Relaxed point defects in Fe4Pt (I4/m)

Each is one defect in a periodic cell, named by the atoms that it adds and removes. Nearby atoms may have rearranged, and its site needn't be the most stable one. Unless it was free, the lattice is the bulk crystal's, which may come from another functional.

One interstitial O atom (Fe60OPt15, net moment 179.3 μB), relaxed in r2SCAN with the lattice free:
76
Lattice="0 0 -8.7273 3.2745 9.886 13.091 9.9918 -3.3514 -13.091" pbc="T T T"
Fe 9.28 -1.298 -17.473
Fe 7.38 -2.087 -16.038
Fe 9.305 -1.3 -14.559
Fe 10.661 1.189 -14.559
Fe 7.38 -2.087 -13.08
Fe 4.558 -0.648 -13.056
Fe 8.701 0.644 -13.108
Fe 10.667 1.193 -11.658
Fe 12.054 3.861 -11.698
Fe 9.28 -1.298 -11.645
Pt 6.654 -0.033 -11.645
Fe 7.362 -2.088 -10.195
Fe 4.581 -0.703 -10.195
Fe 8.708 0.654 -10.195
Pt 9.975 3.236 -10.195
Fe 4.029 1.26 -8.758
Pt 0.059 0.017 -8.697
Pt 6.654 -0.033 -8.746
Fe 10.667 1.193 -8.733
Fe 7.912 2.569 -8.744
Fe 12.054 3.861 -8.693
Fe 4.558 -0.648 -7.335
Fe 8.7 0.644 -7.283
Fe 2.092 0.706 -7.275
Fe 5.946 2.02 -7.294
Pt 9.958 3.246 -7.281
Fe 7.333 4.511 -7.282
Fe 11.237 5.833 -7.263
Pt 0.03 0.007 -5.832
Pt 6.638 -0.023 -5.832
Fe 4.035 1.264 -5.832
Fe 7.905 2.559 -5.832
Fe 12.032 3.916 -5.832
Fe 5.367 3.957 -5.832
Fe 9.251 5.301 -5.832
Fe 2.092 0.706 -4.389
Fe 5.946 2.02 -4.37
Pt 9.958 3.246 -4.382
Pt 3.31 3.282 -4.375
Fe 7.333 4.511 -4.382
Fe 11.237 5.833 -4.4
Pt 0.059 0.017 -2.966
Pt 6.562 6.548 -2.966
Fe 4.029 1.26 -2.905
Fe 1.259 2.603 -2.927
Fe 7.912 2.569 -2.92
Fe 5.362 3.961 -2.927
Fe 9.233 5.3 -2.947
Fe 2.069 0.697 -1.468
Fe 5.952 2.024 -1.468
Pt 3.31 3.282 -1.468
Fe 7.308 4.513 -1.468
Fe 11.551 5.622 -1.468
Fe 4.552 5.867 -1.468
O 9.944 6.549 -1.468
Fe 8.336 7.477 -1.468
Fe 1.259 2.603 -0.01
Fe 5.362 3.961 -0.01
Fe 2.592 5.305 -0.031
Fe 9.233 5.3 0.011
Pt 6.562 6.548 0.03
Pt 3.31 3.282 1.439
Fe 4.529 5.858 1.453
Fe 8.65 7.266 1.464
Fe 5.894 8.625 1.452
Fe 1.254 2.608 2.896
Fe 2.586 5.3 2.896
Pt 6.59 6.557 2.896
Fe 4.002 7.82 2.896
Fe 4.529 5.858 4.338
Fe 8.65 7.266 4.327
Fe 5.894 8.625 4.339
Fe 2.592 5.305 5.822
Fe 4.001 7.826 5.816
Fe 5.894 8.631 7.259
Fe 4.001 7.826 8.702
